Relaxed structures from a DFT study of the gas-phase reaction MoF6 + Si(NH2)(OSiH3)3 → Mo(NHSi(OSiH3)3)F5 + HF; second reactant: a molecular model of an amino group on oxide, surface modeled: silicon oxynitride

They can include metastable forms and fragments. Learned potentials proposed many of the starting structures.

A free molecule (5 F, 10 H, 1 Mo, 1 N, 3 O and 4 Si atoms, singlet), relaxed in ωB97X-D3(BJ):
24
pbc="F F F"
Mo 2.344 -0.005 1.386
F 1.796 1.369 0.29
F 3.233 -0.61 -0.11
F 1.76 1.072 2.754
F 2.523 -1.536 2.398
F 4.04 0.372 2.025
N 0.696 -0.846 1.007
H 0.493 -1.742 1.439
Si -0.564 -0.26 -0.082
O 0.043 -0.133 -1.563
Si 1.047 -0.935 -2.601
H 0.274 -1.264 -3.823
H 1.52 -2.185 -1.956
H 2.188 -0.056 -2.94
O -1.142 1.147 0.43
Si -0.936 2.781 0.279
H -0.127 3.279 1.415
H -2.288 3.39 0.316
H -0.278 3.091 -1.011
O -1.715 -1.392 0.013
Si -3.367 -1.38 0.072
H -3.831 -2.748 -0.253
H -3.814 -1 1.434
H -3.896 -0.41 -0.919

The reactants' complex (6 F, 11 H, 1 Mo, 1 N, 3 O and 4 Si atoms, singlet), relaxed in ωB97X-D3(BJ):
26
pbc="F F F"
Mo 0.973 0.816 -2.496
F -0.618 0.129 -1.772
F 1.858 -0.773 -2.118
F 0.377 -0.249 -3.868
F 1.131 1.913 -3.959
F 0.21 2.374 -1.839
F 2.693 1.471 -2.261
N 1.363 0.814 -0.276
H 2.279 0.379 -0.186
H 1.484 1.798 -0.04
Si 0.212 0.059 0.868
O -1.117 0.949 0.913
Si -2.57 1.344 0.234
H -3.415 1.877 1.329
H -2.375 2.38 -0.803
H -3.205 0.137 -0.342
O 0.014 -1.482 0.484
Si -0.743 -2.608 -0.463
H -2.152 -2.21 -0.682
H -0.029 -2.752 -1.748
H -0.697 -3.884 0.292
O 0.985 0.163 2.284
Si 0.86 -0.516 3.782
H -0.542 -0.939 4.024
H 1.265 0.501 4.779
H 1.759 -1.693 3.865
